Relaxed point defects in ZnTa2O6 (Pbcn)

Each is one defect in a periodic cell, named by the atoms that it adds and removes. Nearby atoms may have rearranged, and its site needn't be the most stable one. Unless it was free, the lattice is the bulk crystal's, which may come from another functional.

One O vacancy (O95Ta32Zn16, charge +2), loosely relaxed in r2SCAN:
143
Lattice="0 -11.4667 0 0 -5.7333 10.0692 -14.1808 0 0" pbc="T T T"
O -10.748 -9.293 0.406
O -5.953 -9.266 0.447
O -1.352 -9.208 0.361
O -10.564 -6.426 0.407
O -5.732 -6.345 0.357
O -10.724 -3.57 0.412
O -5.974 -3.546 0.445
O -1.376 -3.467 0.366
O -10.564 -0.712 0.404
O -5.727 -0.594 0.371
O -1.125 -6.411 0.464
O -1.12 -0.669 0.478
Ta -9.346 -10.466 1.246
Ta -4.807 -10.445 1.227
Ta -2.271 -7.592 1.229
Ta -11.96 -7.537 1.158
Ta -4.842 -4.732 1.234
Ta -2.292 -1.853 1.211
Zn -0.012 -10.543 1.281
Zn -7.077 -7.668 1.255
Zn -0.027 -4.786 1.257
Ta -9.355 -4.686 1.283
Zn -7.076 -1.925 1.251
Ta -11.924 -1.836 1.31
O -3.609 -12.171 2.11
O -8.467 -12.059 2.143
O -8.239 -9.284 2.066
O -3.425 -9.346 2.118
O -3.629 -6.466 2.114
O -13.042 -6.414 2.08
O -8.446 -6.321 2.146
O -3.48 -3.593 2.107
O -8.216 -3.528 2.088
O -13.023 -12.12 2.18
O -12.801 -9.178 2.158
O -12.824 -3.46 2.159
O -5.717 -10.869 2.883
O -10.566 -10.746 2.931
O -1.35 -8.021 2.89
O -10.67 -7.858 2.895
O -5.737 -5.161 2.894
O -10.54 -5.016 2.936
O -1.384 -2.307 2.861
O -10.711 -2.161 2.922
O -5.954 -2.193 2.947
O -5.966 -7.949 2.958
O -1.129 -5.082 2.957
O -0.991 -10.79 3.066
Ta -11.608 -9.282 3.635
Zn -0.09 -12.568 3.736
Ta -4.811 -12.484 3.74
Ta -2.29 -3.919 3.736
Ta -9.356 -12.498 3.81
Zn -7.086 -9.553 3.765
Ta -2.234 -9.63 3.758
Ta -4.818 -6.78 3.752
Zn -0.019 -6.686 3.771
Ta -11.912 -3.894 3.812
Zn -7.042 -3.773 3.763
Ta -9.254 -6.625 3.858
O -8.216 -13.663 4.603
O -3.449 -13.618 4.616
O -3.597 -10.764 4.626
O -8.219 -7.92 4.589
O -3.447 -7.912 4.63
O -13.044 -5.086 4.59
O -3.627 -5.045 4.628
O -12.823 -13.72 4.665
O -8.467 -10.866 4.667
O -12.852 -8.122 4.681
O -8.413 -5.1 4.712
O -10.589 -12.179 5.423
O -5.722 -12.061 5.392
O -10.77 -9.387 5.437
O -1.333 -9.208 5.427
O -10.587 -6.487 5.416
O -5.725 -6.34 5.406
O -1.355 -3.454 5.377
O -1.057 -12.112 5.477
O -5.966 -9.271 5.468
O -1.122 -6.409 5.476
O -10.718 -3.583 5.454
O -5.958 -3.53 5.474
Ta -2.252 -13.3 6.239
Ta -4.817 -10.445 6.248
Zn -7.061 -13.389 6.284
Ta -11.922 -13.304 6.335
Ta -9.347 -10.475 6.344
Zn -7.074 -7.667 6.299
Ta -2.277 -7.57 6.272
Zn -0.023 -4.792 6.279
Ta -4.817 -4.71 6.259
Zn -0.134 -10.472 6.446
Ta -11.927 -7.587 6.355
Ta -9.372 -4.682 6.379
O -13.059 -12.051 7.02
O -8.234 -14.976 7.144
O -3.454 -15.041 7.124
O -3.61 -12.184 7.128
O -8.232 -9.265 7.106
O -3.468 -9.306 7.137
O -13.056 -6.402 7.121
O -3.623 -6.44 7.148
O -12.834 -14.922 7.182
O -8.459 -12.075 7.18
O -12.848 -9.217 7.189
O -8.483 -6.331 7.18
O -1.354 -13.744 7.894
O -5.72 -10.877 7.905
O -1.362 -8.019 7.921
O -10.737 -7.903 7.95
O -5.732 -5.135 7.914
O -5.961 -13.666 7.986
O -10.739 -13.612 7.975
O -10.565 -10.754 7.97
O -5.974 -7.932 7.999
O -1.123 -5.075 7.994
O -10.576 -5.032 7.965
O -1.187 -10.842 8.062
Ta -11.932 -15.38 8.83
Ta -2.267 -15.356 8.772
Zn -7.057 -15.264 8.817
Ta -9.351 -12.493 8.845
Ta -4.812 -12.492 8.772
Zn -0.055 -12.405 8.788
Zn -7.071 -9.555 8.803
Ta -2.319 -9.611 8.8
Ta -9.365 -6.784 8.844
Ta -4.835 -6.744 8.776
Zn -0.029 -6.685 8.821
Ta -11.926 -9.634 8.858
O -12.883 -13.724 9.646
O -8.229 -13.676 9.639
O -13.054 -10.833 9.634
O -8.227 -7.952 9.631
O -8.452 -16.613 9.675
O -13.056 -16.542 9.655
O -3.622 -16.492 9.653
O -3.455 -13.627 9.654
O -8.458 -10.874 9.7
O -3.646 -10.762 9.665
O -12.827 -8.008 9.721
O -3.475 -7.894 9.653

One O vacancy (O95Ta32Zn16, charge +1, atomic moments summing to 0.6 μB), loosely relaxed in r2SCAN:
143
Lattice="0 -11.4667 0 0 -5.7333 10.0692 -14.1808 0 0" pbc="T T T"
O -10.731 -9.311 0.42
O -5.962 -9.267 0.441
O -1.355 -9.198 0.359
O -10.564 -6.451 0.424
O -1.128 -6.397 0.44
O -5.729 -6.337 0.353
O -10.721 -3.578 0.423
O -5.965 -3.54 0.439
O -1.364 -3.466 0.354
O -10.555 -0.716 0.415
O -5.726 -0.597 0.363
O -1.12 -0.665 0.463
Ta -4.814 -10.444 1.22
Ta -2.265 -7.581 1.22
Ta -4.826 -4.723 1.221
Ta -2.282 -1.853 1.208
Ta -9.35 -10.465 1.266
Zn -0.001 -10.533 1.275
Zn -7.088 -7.664 1.26
Ta -11.945 -7.57 1.255
Zn -0.013 -4.785 1.255
Ta -9.362 -4.71 1.298
Zn -7.08 -1.93 1.253
Ta -11.917 -1.841 1.307
O -3.616 -12.176 2.102
O -13.027 -12.122 2.15
O -8.24 -9.279 2.08
O -3.443 -9.329 2.104
O -3.628 -6.456 2.102
O -13.061 -6.403 2.08
O -3.469 -3.586 2.1
O -8.217 -3.542 2.086
O -8.454 -12.069 2.153
O -12.819 -9.2 2.156
O -8.47 -6.344 2.156
O -12.825 -3.456 2.16
O -5.721 -10.87 2.878
O -10.568 -10.779 2.934
O -1.356 -8.006 2.88
O -5.732 -5.149 2.879
O -10.561 -5.023 2.938
O -1.372 -2.29 2.863
O -10.708 -2.163 2.929
O -1.047 -10.794 3.019
O -10.765 -7.889 2.976
O -5.969 -7.941 2.955
O -1.128 -5.072 2.955
O -5.958 -2.2 2.952
Ta -4.817 -12.486 3.736
Zn -0.052 -12.498 3.742
Ta -2.248 -9.62 3.745
Ta -11.771 -9.506 3.745
Ta -4.823 -6.766 3.742
Ta -2.279 -3.901 3.737
Ta -9.35 -12.503 3.814
Zn -7.093 -9.547 3.77
Ta -9.336 -6.712 3.841
Zn -0.007 -6.677 3.782
Ta -11.912 -3.887 3.815
Zn -7.068 -3.801 3.768
O -8.213 -13.677 4.604
O -3.45 -13.613 4.615
O -3.608 -10.757 4.618
O -8.234 -7.941 4.596
O -3.456 -7.898 4.619
O -13.053 -5.064 4.6
O -3.626 -5.031 4.619
O -12.821 -13.713 4.668
O -8.457 -10.875 4.673
O -12.841 -8.031 4.695
O -8.45 -5.136 4.686
O -10.572 -12.182 5.434
O -5.724 -12.063 5.393
O -10.755 -9.373 5.45
O -1.342 -9.2 5.406
O -5.728 -6.333 5.397
O -1.355 -3.452 5.385
O -1.068 -12.118 5.459
O -5.964 -9.266 5.468
O -10.569 -6.461 5.455
O -1.129 -6.396 5.475
O -10.72 -3.58 5.454
O -5.961 -3.534 5.469
Ta -2.248 -13.295 6.241
Ta -4.818 -10.444 6.247
Zn -7.074 -13.397 6.291
Ta -11.912 -13.312 6.335
Ta -9.345 -10.472 6.345
Zn -0.02 -10.486 6.316
Zn -7.085 -7.662 6.292
Ta -11.941 -7.575 6.346
Ta -2.273 -7.573 6.26
Zn -0.014 -4.784 6.291
Ta -4.816 -4.708 6.255
Ta -9.368 -4.705 6.353
O -13.044 -12.074 7.048
O -8.225 -14.996 7.125
O -3.455 -15.035 7.123
O -3.611 -12.178 7.126
O -8.222 -9.269 7.111
O -3.464 -9.308 7.131
O -13.062 -6.384 7.129
O -3.625 -6.441 7.136
O -12.828 -14.918 7.194
O -8.459 -12.074 7.192
O -12.833 -9.197 7.197
O -8.463 -6.332 7.19
O -1.351 -13.731 7.898
O -5.723 -10.872 7.905
O -1.362 -8.006 7.914
O -5.727 -5.134 7.911
O -5.961 -13.667 7.986
O -10.727 -13.617 7.977
O -10.559 -10.755 7.974
O -1.138 -10.81 7.995
O -10.726 -7.896 7.966
O -5.969 -7.933 7.991
O -1.128 -5.065 7.994
O -10.566 -5.024 7.971
Ta -11.921 -15.365 8.847
Zn -7.073 -15.272 8.809
Ta -2.269 -15.347 8.771
Ta -4.815 -12.488 8.767
Zn -0.02 -12.394 8.789
Zn -7.079 -9.551 8.809
Ta -2.28 -9.622 8.772
Ta -9.362 -6.777 8.844
Ta -4.828 -6.75 8.771
Zn -0.019 -6.675 8.82
Ta -9.361 -12.496 8.861
Ta -11.914 -9.623 8.856
O -13.053 -16.537 9.649
O -3.622 -16.486 9.649
O -8.224 -13.677 9.639
O -3.458 -13.621 9.649
O -13.053 -10.811 9.629
O -8.222 -7.949 9.633
O -3.467 -7.89 9.646
O -8.448 -16.61 9.694
O -12.845 -13.725 9.688
O -8.458 -10.877 9.711
O -3.629 -10.758 9.651
O -12.821 -8.001 9.721

One Ta vacancy (O96Ta31Zn16, charge -5), loosely relaxed in r2SCAN:
143
Lattice="0 -11.4667 0 0 -5.7333 10.0692 -14.1808 0 0" pbc="T T T"
O -1.391 -9.202 0.346
O -10.7 -9.291 0.374
O -5.949 -9.262 0.418
O -10.518 -6.42 0.418
O -5.74 -6.328 0.357
O -10.698 -3.559 0.442
O -5.949 -3.527 0.41
O -1.366 -3.46 0.368
O -10.544 -0.709 0.413
O -5.717 -0.6 0.356
O -1.099 -0.65 0.426
O -1.161 -6.405 0.453
Ta -4.83 -10.45 1.207
Zn -7.166 -7.67 1.245
Ta -2.295 -7.609 1.21
Ta -4.831 -4.709 1.215
Zn -7.144 -1.947 1.233
Ta -2.234 -1.834 1.211
Zn -14.071 -10.537 1.255
Ta -9.428 -10.437 1.329
Zn -14.096 -4.796 1.302
Ta -9.378 -4.774 1.26
Ta -11.864 -1.844 1.325
Ta -11.983 -7.795 1.48
O -8.208 -3.569 2.033
O -13.053 -12.153 2.068
O -3.611 -12.183 2.093
O -8.338 -12.093 2.114
O -8.191 -9.275 2.064
O -3.457 -9.339 2.096
O -12.989 -9.172 2.053
O -3.637 -6.457 2.092
O -13.054 -6.391 2.074
O -3.468 -3.588 2.091
O -8.382 -6.31 2.178
O -12.789 -3.47 2.155
O -10.432 -10.92 2.836
O -5.716 -10.87 2.869
O -1.407 -8.005 2.876
O -5.94 -7.94 2.933
O -10.604 -7.826 2.878
O -5.726 -5.134 2.875
O -1.14 -5.064 2.948
O -10.521 -5.036 2.938
O -1.37 -2.267 2.875
O -5.921 -2.223 2.924
O -1.099 -10.82 2.996
O -10.697 -2.189 2.961
Ta -4.829 -12.49 3.724
Ta -9.37 -12.393 3.736
Ta -4.833 -6.751 3.735
Zn -14.169 -6.703 3.739
Ta -2.261 -3.874 3.74
Zn -14.055 -12.315 3.805
Ta -2.238 -9.63 3.751
Zn -7.141 -9.523 3.765
Ta -9.373 -6.758 3.807
Ta -11.904 -3.928 3.828
Zn -7.183 -3.766 3.771
O -8.175 -13.607 4.536
O -12.929 -13.904 4.618
O -3.48 -13.624 4.608
O -3.624 -10.747 4.61
O -8.178 -7.912 4.594
O -3.471 -7.878 4.618
O -13.057 -5.122 4.578
O -3.64 -5.008 4.607
O -8.402 -10.833 4.663
O -13 -7.923 4.694
O -8.444 -5.106 4.681
O -12.843 -11.486 5.105
O -5.725 -12.064 5.383
O -5.935 -9.26 5.449
O -1.362 -9.198 5.405
O -10.565 -6.41 5.418
O -5.736 -6.335 5.394
O -10.723 -3.548 5.415
O -1.381 -3.466 5.4
O -10.401 -12.175 5.491
O -1.222 -12.099 5.484
O -1.18 -6.358 5.473
O -5.968 -3.524 5.462
O -10.63 -9.19 5.721
Ta -12.072 -13.015 6.135
Ta -11.948 -7.706 6.128
Ta -4.826 -10.45 6.243
Ta -4.852 -4.711 6.242
Zn -7.215 -13.359 6.287
Ta -2.279 -13.326 6.258
Zn -14.067 -10.576 6.332
Ta -9.381 -10.427 6.301
Zn -7.16 -7.669 6.314
Ta -2.257 -7.574 6.254
Zn -14.044 -4.848 6.317
Ta -9.419 -4.692 6.307
O -3.49 -15.068 7.134
O -8.232 -15 7.087
O -12.854 -14.841 7.114
O -3.651 -12.197 7.134
O -8.157 -9.291 7.109
O -3.474 -9.321 7.135
O -13.009 -6.458 7.1
O -3.63 -6.449 7.131
O -12.858 -9.204 7.223
O -8.473 -6.318 7.164
O -8.421 -12.041 7.255
O -13.077 -12.18 7.428
O -1.404 -13.742 7.927
O -10.747 -13.557 7.879
O -5.723 -10.868 7.908
O -1.372 -7.993 7.917
O -5.742 -5.137 7.909
O -5.982 -13.676 7.972
O -10.548 -10.753 8
O -1.15 -10.789 7.988
O -5.945 -7.93 7.971
O -1.127 -5.075 7.966
O -10.556 -4.975 7.951
O -10.747 -7.874 8.082
Ta -2.259 -15.367 8.75
Zn -7.193 -15.286 8.823
Ta -11.937 -15.212 8.751
Ta -4.857 -12.496 8.76
Ta -11.879 -9.576 8.836
Zn -7.152 -9.566 8.805
Ta -2.265 -9.611 8.772
Zn -14.039 -6.652 8.785
Ta -9.387 -6.742 8.828
Ta -4.823 -6.749 8.762
Ta -9.451 -12.509 8.851
Zn -14.141 -12.411 8.971
O -13.045 -16.455 9.545
O -3.627 -16.49 9.642
O -8.239 -13.678 9.613
O -3.5 -13.623 9.65
O -8.21 -7.93 9.583
O -8.453 -16.621 9.7
O -12.769 -13.702 9.71
O -8.422 -10.873 9.702
O -13.068 -10.684 9.678
O -3.628 -10.749 9.652
O -3.461 -7.869 9.653
O -12.815 -7.974 9.759

One Ta vacancy (O96Ta31Zn16, charge -4, atomic moments summing to 0.9 μB), loosely relaxed in r2SCAN:
143
Lattice="0 -11.4667 0 0 -5.7333 10.0692 -14.1808 0 0" pbc="T T T"
O -10.705 -9.283 0.359
O -5.952 -9.263 0.421
O -1.389 -9.203 0.353
O -10.523 -6.418 0.401
O -1.15 -6.406 0.448
O -5.741 -6.329 0.36
O -10.702 -3.56 0.444
O -5.948 -3.53 0.412
O -1.361 -3.458 0.376
O -10.552 -0.707 0.406
O -5.716 -0.6 0.361
O -1.092 -0.646 0.452
Ta -4.831 -10.448 1.211
Zn -7.159 -7.672 1.246
Ta -2.288 -7.602 1.209
Ta -4.831 -4.711 1.224
Zn -7.127 -1.95 1.227
Ta -2.233 -1.832 1.222
Zn -14.081 -10.542 1.281
Ta -9.427 -10.432 1.32
Zn -14.099 -4.797 1.28
Ta -9.369 -4.769 1.251
Ta -11.87 -1.828 1.333
Ta -11.987 -7.766 1.457
O -12.99 -9.151 2.018
O -8.205 -3.568 2.027
O -3.607 -12.18 2.101
O -13.042 -12.148 2.135
O -8.33 -12.088 2.095
O -8.199 -9.272 2.063
O -3.453 -9.342 2.102
O -3.636 -6.458 2.096
O -13.048 -6.369 2.072
O -3.464 -3.586 2.097
O -8.387 -6.31 2.167
O -12.795 -3.465 2.157
O -10.436 -10.933 2.822
O -5.716 -10.872 2.873
O -1.404 -8.005 2.88
O -5.941 -7.943 2.938
O -10.614 -7.821 2.859
O -5.726 -5.138 2.881
O -1.138 -5.065 2.946
O -10.519 -5.039 2.927
O -1.365 -2.264 2.889
O -10.683 -2.204 2.944
O -5.921 -2.225 2.928
O -1.08 -10.818 3.031
Ta -4.827 -12.492 3.728
Ta -9.346 -12.405 3.71
Ta -4.829 -6.755 3.738
Zn -14.174 -6.695 3.735
Ta -2.261 -3.884 3.745
Zn -14.107 -12.365 3.837
Ta -2.242 -9.625 3.75
Zn -7.138 -9.526 3.764
Ta -9.374 -6.766 3.796
Ta -11.888 -3.941 3.801
Zn -7.171 -3.775 3.767
O -8.175 -13.615 4.534
O -12.867 -13.849 4.611
O -3.475 -13.625 4.615
O -3.619 -10.746 4.617
O -8.184 -7.917 4.591
O -3.465 -7.884 4.627
O -13.063 -5.089 4.577
O -3.635 -5.012 4.614
O -8.414 -10.839 4.653
O -13.004 -7.912 4.692
O -8.452 -5.105 4.669
O -12.858 -11.448 5.238
O -5.724 -12.064 5.386
O -1.356 -9.201 5.417
O -10.569 -6.405 5.404
O -5.732 -6.336 5.398
O -10.736 -3.535 5.428
O -1.369 -3.461 5.401
O -10.431 -12.19 5.452
O -1.203 -12.099 5.498
O -5.938 -9.261 5.453
O -1.179 -6.358 5.476
O -5.968 -3.526 5.462
O -10.643 -9.192 5.711
Ta -11.952 -7.694 6.126
Ta -11.966 -13.151 6.172
Ta -4.825 -10.45 6.245
Ta -4.85 -4.709 6.246
Zn -7.203 -13.363 6.282
Ta -2.282 -13.329 6.264
Ta -9.383 -10.421 6.294
Zn -7.152 -7.669 6.308
Ta -2.263 -7.565 6.262
Zn -14.061 -4.857 6.317
Ta -9.408 -4.704 6.304
Zn -14.177 -10.483 6.377
O -3.482 -15.062 7.135
O -8.234 -15.004 7.083
O -12.839 -14.859 7.121
O -3.646 -12.197 7.139
O -8.166 -9.291 7.102
O -3.472 -9.319 7.143
O -13.007 -6.449 7.103
O -3.627 -6.444 7.139
O -8.443 -12.051 7.231
O -12.864 -9.191 7.228
O -8.476 -6.321 7.159
O -13.128 -12.175 7.275
O -1.392 -13.74 7.93
O -10.753 -13.56 7.863
O -5.723 -10.87 7.91
O -1.368 -7.996 7.921
O -5.739 -5.137 7.912
O -10.562 -4.975 7.946
O -5.984 -13.676 7.973
O -10.563 -10.756 7.984
O -1.156 -10.797 8.019
O -5.948 -7.928 7.974
O -1.123 -5.076 7.978
O -10.748 -7.874 8.077
Ta -2.258 -15.367 8.759
Zn -7.186 -15.289 8.82
Ta -11.936 -15.248 8.778
Ta -9.439 -12.501 8.849
Ta -4.857 -12.499 8.764
Ta -11.874 -9.566 8.837
Zn -7.138 -9.563 8.795
Ta -2.279 -9.603 8.791
Zn -14.051 -6.66 8.783
Ta -9.385 -6.747 8.829
Ta -4.825 -6.748 8.768
Zn -14.141 -12.408 8.928
O -13.045 -16.474 9.571
O -3.626 -16.491 9.647
O -8.24 -13.677 9.606
O -13.066 -10.711 9.634
O -8.212 -7.937 9.582
O -8.46 -16.618 9.692
O -12.772 -13.678 9.664
O -3.496 -13.623 9.653
O -8.426 -10.875 9.684
O -3.629 -10.749 9.66
O -3.455 -7.869 9.658
O -12.821 -7.974 9.772

One interstitial O atom (O97Ta32Zn16, charge -2), loosely relaxed in r2SCAN:
145
Lattice="0 -11.4667 0 0 -5.7333 10.0692 -14.1808 0 0" pbc="T T T"
O -1.394 -3.49 0.337
O -10.518 -0.808 0.343
O -10.714 -9.356 0.382
O -5.969 -9.316 0.377
O -1.358 -9.224 0.373
O -10.557 -6.463 0.407
O -5.72 -6.363 0.359
O -10.71 -3.604 0.401
O -5.702 -0.62 0.354
O -1.129 -6.425 0.46
O -5.926 -3.586 0.539
O -1.135 -0.696 0.451
Ta -9.352 -10.551 1.204
Ta -4.821 -10.453 1.204
Zn -7.135 -7.659 1.168
Ta -2.286 -7.597 1.245
Zn -0.006 -4.804 1.233
Ta -2.268 -1.897 1.213
Zn -14.171 -10.538 1.282
Ta -11.913 -7.631 1.299
Ta -4.824 -4.817 1.309
Ta -9.357 -4.721 1.31
Ta -11.894 -1.866 1.267
Zn -7.042 -1.931 1.347
O -8.251 -9.32 1.975
O -13.05 -12.161 2.053
O -3.622 -12.196 2.106
O -3.469 -9.337 2.113
O -13.045 -6.43 2.063
O -8.209 -3.586 2.138
O -3.464 -3.624 2.133
O -12.819 -3.491 2.141
O -8.459 -12.098 2.155
O -12.784 -9.223 2.178
O -3.66 -6.541 2.172
O -8.478 -6.353 2.162
O -6.039 -7.941 2.784
O -5.745 -10.874 2.854
O -10.594 -10.8 2.855
O -1.319 -8.061 2.855
O -10.698 -7.901 2.939
O -10.564 -5.044 2.941
O -1.364 -2.305 2.875
O -10.727 -2.175 2.921
O -1.134 -10.829 2.972
O -5.727 -5.235 2.952
O -1.126 -5.101 2.957
O -5.94 -2.191 3.01
Zn -7.135 -9.537 3.691
Ta -9.377 -12.471 3.841
Ta -4.784 -12.46 3.757
Zn -14.176 -12.424 3.76
Ta -11.832 -9.661 3.849
Ta -2.273 -9.643 3.773
Ta -4.899 -6.971 3.837
Ta -9.364 -6.76 3.828
Zn -14.176 -6.712 3.766
Ta -11.918 -3.889 3.801
Ta -2.27 -3.929 3.753
Zn -7.069 -3.839 3.809
O -8.21 -13.647 4.61
O -3.458 -13.618 4.627
O -13.022 -10.824 4.592
O -8.551 -10.823 4.551
O -3.689 -10.702 4.635
O -8.217 -7.964 4.609
O -3.277 -7.837 4.553
O -13.049 -5.082 4.581
O -3.616 -5.042 4.648
O -12.839 -13.751 4.667
O -12.812 -8.032 4.659
O -8.465 -5.144 4.677
O -5.496 -8.752 5.062
O -10.576 -12.204 5.438
O -5.728 -12.001 5.394
O -1.34 -9.226 5.419
O -5.783 -6.257 5.412
O -10.724 -3.581 5.441
O -1.361 -3.473 5.4
O -1.126 -12.138 5.462
O -10.644 -9.313 5.462
O -10.558 -6.46 5.461
O -1.09 -6.409 5.491
O -5.947 -3.484 5.484
Ta -5.114 -10.253 6.184
Ta -4.815 -4.695 6.234
Ta -11.907 -13.304 6.312
Zn -7.091 -13.346 6.293
Ta -2.273 -13.302 6.27
Zn 0.001 -10.549 6.289
O -7.09 -9.963 6.288
Zn -7.091 -7.665 6.295
Ta -11.936 -7.59 6.321
Ta -2.243 -7.588 6.26
Zn 0.001 -4.79 6.291
Ta -9.364 -4.696 6.349
Ta -9.063 -10.254 6.397
O -8.231 -14.953 7.101
O -3.455 -15.047 7.142
O -3.606 -12.201 7.143
O -13.055 -12.139 7.119
O -3.536 -9.314 7.123
O -3.621 -6.461 7.123
O -13.09 -6.411 7.093
O -12.818 -14.94 7.184
O -8.452 -12 7.189
O -12.839 -9.226 7.164
O -8.4 -6.258 7.173
O -8.68 -8.755 7.526
O -1.343 -13.75 7.915
O -10.489 -10.702 7.949
O -1.369 -8.032 7.923
O -5.712 -5.144 7.907
O -10.564 -5.04 7.936
O -10.722 -13.617 7.956
O -5.969 -13.644 7.973
O -5.632 -10.82 8.032
O -1.157 -10.823 7.988
O -5.962 -7.962 7.977
O -10.9 -7.837 8.03
O -1.129 -5.08 8.002
Ta -4.803 -12.468 8.743
Ta -2.344 -9.66 8.735
Ta -11.909 -15.396 8.832
Ta -2.261 -15.355 8.783
Zn -7.108 -15.304 8.775
Ta -9.397 -12.46 8.827
Zn -0.004 -12.422 8.822
Ta -11.906 -9.643 8.809
Ta -9.279 -6.973 8.75
Ta -4.815 -6.759 8.758
Zn -0.004 -6.711 8.818
Zn -7.043 -9.538 8.895
O -8.449 -16.701 9.63
O -13.053 -16.568 9.627
O -3.615 -16.51 9.643
O -8.239 -13.657 9.574
O -13.044 -10.829 9.61
O -3.482 -7.903 9.645
O -12.817 -13.77 9.708
O -3.453 -13.64 9.662
O -8.433 -10.875 9.73
O -3.585 -10.8 9.726
O -12.86 -8.059 9.726
O -8.139 -7.943 9.802

One interstitial O atom (O97Ta32Zn16, charge -1, atomic moments summing to 0.9 μB), loosely relaxed in r2SCAN:
145
Lattice="0 -11.4667 0 0 -5.7333 10.0692 -14.1808 0 0" pbc="T T T"
O -1.378 -3.489 0.34
O -10.713 -9.344 0.394
O -5.969 -9.303 0.387
O -1.352 -9.22 0.368
O -10.55 -6.458 0.403
O -5.719 -6.364 0.374
O -10.711 -3.597 0.4
O -10.525 -0.782 0.362
O -1.128 -0.69 0.439
O -5.706 -0.615 0.356
O -1.118 -6.425 0.454
O -5.934 -3.563 0.496
Ta -9.355 -10.526 1.227
Ta -4.82 -10.453 1.198
Zn -7.14 -7.659 1.184
Ta -2.265 -7.598 1.247
Zn -14.176 -4.802 1.244
Ta -2.256 -1.889 1.211
Zn -14.169 -10.539 1.273
Ta -11.905 -7.617 1.297
Ta -4.814 -4.771 1.261
Ta -9.362 -4.718 1.313
Ta -11.897 -1.861 1.275
Zn -7.055 -1.925 1.335
O -8.238 -9.305 1.996
O -13.046 -12.151 2.061
O -3.616 -12.202 2.095
O -3.469 -9.335 2.109
O -3.633 -6.497 2.143
O -13.041 -6.427 2.07
O -8.214 -3.576 2.131
O -3.458 -3.61 2.119
O -12.813 -3.483 2.149
O -8.455 -12.081 2.167
O -12.792 -9.217 2.17
O -8.475 -6.35 2.167
O -5.735 -10.895 2.844
O -6.022 -7.908 2.809
O -10.578 -10.783 2.885
O -1.341 -8.047 2.877
O -10.7 -7.902 2.944
O -5.716 -5.186 2.92
O -10.562 -5.041 2.945
O -1.359 -2.299 2.875
O -10.718 -2.162 2.931
O -1.131 -10.826 2.962
O -1.121 -5.089 2.956
O -5.945 -2.21 2.989
Ta -4.786 -12.481 3.732
Zn -7.113 -9.556 3.693
Ta -2.269 -3.92 3.749
Ta -9.374 -12.465 3.843
Zn -14.175 -12.425 3.762
Ta -11.864 -9.65 3.836
Ta -2.286 -9.662 3.761
Ta -4.876 -6.862 3.761
Ta -9.358 -6.768 3.832
Zn -14.178 -6.701 3.767
Ta -11.913 -3.887 3.81
Zn -7.086 -3.827 3.803
O -8.213 -13.645 4.612
O -3.465 -13.637 4.62
O -13.035 -10.82 4.593
O -8.509 -10.819 4.595
O -3.643 -10.777 4.63
O -8.214 -7.971 4.624
O -3.388 -7.88 4.574
O -13.054 -5.072 4.591
O -3.621 -5.048 4.631
O -12.824 -13.738 4.671
O -12.816 -8.025 4.663
O -8.461 -5.152 4.684
O -5.535 -9.005 5.027
O -5.732 -12.064 5.388
O -1.362 -9.225 5.408
O -5.754 -6.327 5.402
O -10.716 -3.574 5.446
O -1.369 -3.466 5.403
O -10.553 -12.17 5.459
O -1.132 -12.144 5.463
O -10.671 -9.321 5.469
O -10.559 -6.462 5.461
O -1.121 -6.413 5.473
O -5.961 -3.536 5.479
Ta -2.263 -7.597 6.247
Ta -4.811 -4.718 6.244
Zn -7.095 -13.383 6.296
Ta -11.9 -13.291 6.318
Ta -2.288 -13.299 6.26
Zn -0.003 -10.541 6.286
Ta -5.006 -10.419 6.259
O -6.931 -9.861 6.302
Ta -11.944 -7.578 6.327
Zn -7.093 -7.648 6.312
Zn -0.003 -4.78 6.289
Ta -9.37 -4.701 6.346
Ta -9.159 -10.269 6.379
O -8.235 -14.963 7.104
O -3.469 -15.046 7.14
O -3.658 -12.169 7.119
O -13.055 -12.133 7.119
O -3.531 -9.336 7.133
O -3.626 -6.464 7.124
O -13.098 -6.399 7.092
O -12.81 -14.925 7.187
O -8.415 -11.948 7.193
O -12.844 -9.213 7.17
O -8.414 -6.28 7.181
O -8.665 -8.842 7.498
O -1.369 -13.734 7.911
O -10.522 -10.72 7.93
O -1.377 -8.028 7.909
O -5.72 -5.153 7.904
O -10.562 -5.039 7.945
O -5.971 -13.673 7.979
O -10.704 -13.608 7.953
O -1.152 -10.825 7.981
O -5.977 -7.942 7.996
O -10.88 -7.835 8.022
O -1.128 -5.07 7.99
O -5.674 -10.875 8.057
Ta -2.318 -9.654 8.745
Ta -11.906 -15.383 8.835
Ta -2.261 -15.355 8.779
Zn -7.114 -15.311 8.783
Ta -4.814 -12.512 8.779
Ta -9.382 -12.449 8.827
Zn 0.001 -12.42 8.817
Ta -11.912 -9.635 8.817
Ta -9.301 -6.93 8.777
Ta -4.811 -6.763 8.767
Zn -0.004 -6.701 8.813
Zn -7.073 -9.525 8.86
O -8.458 -16.682 9.646
O -13.051 -16.556 9.623
O -3.616 -16.507 9.639
O -8.233 -13.651 9.576
O -13.048 -10.819 9.616
O -3.472 -7.907 9.646
O -12.811 -13.757 9.708
O -3.45 -13.648 9.669
O -8.44 -10.865 9.731
O -3.59 -10.799 9.703
O -12.854 -8.045 9.726
O -8.161 -7.93 9.79
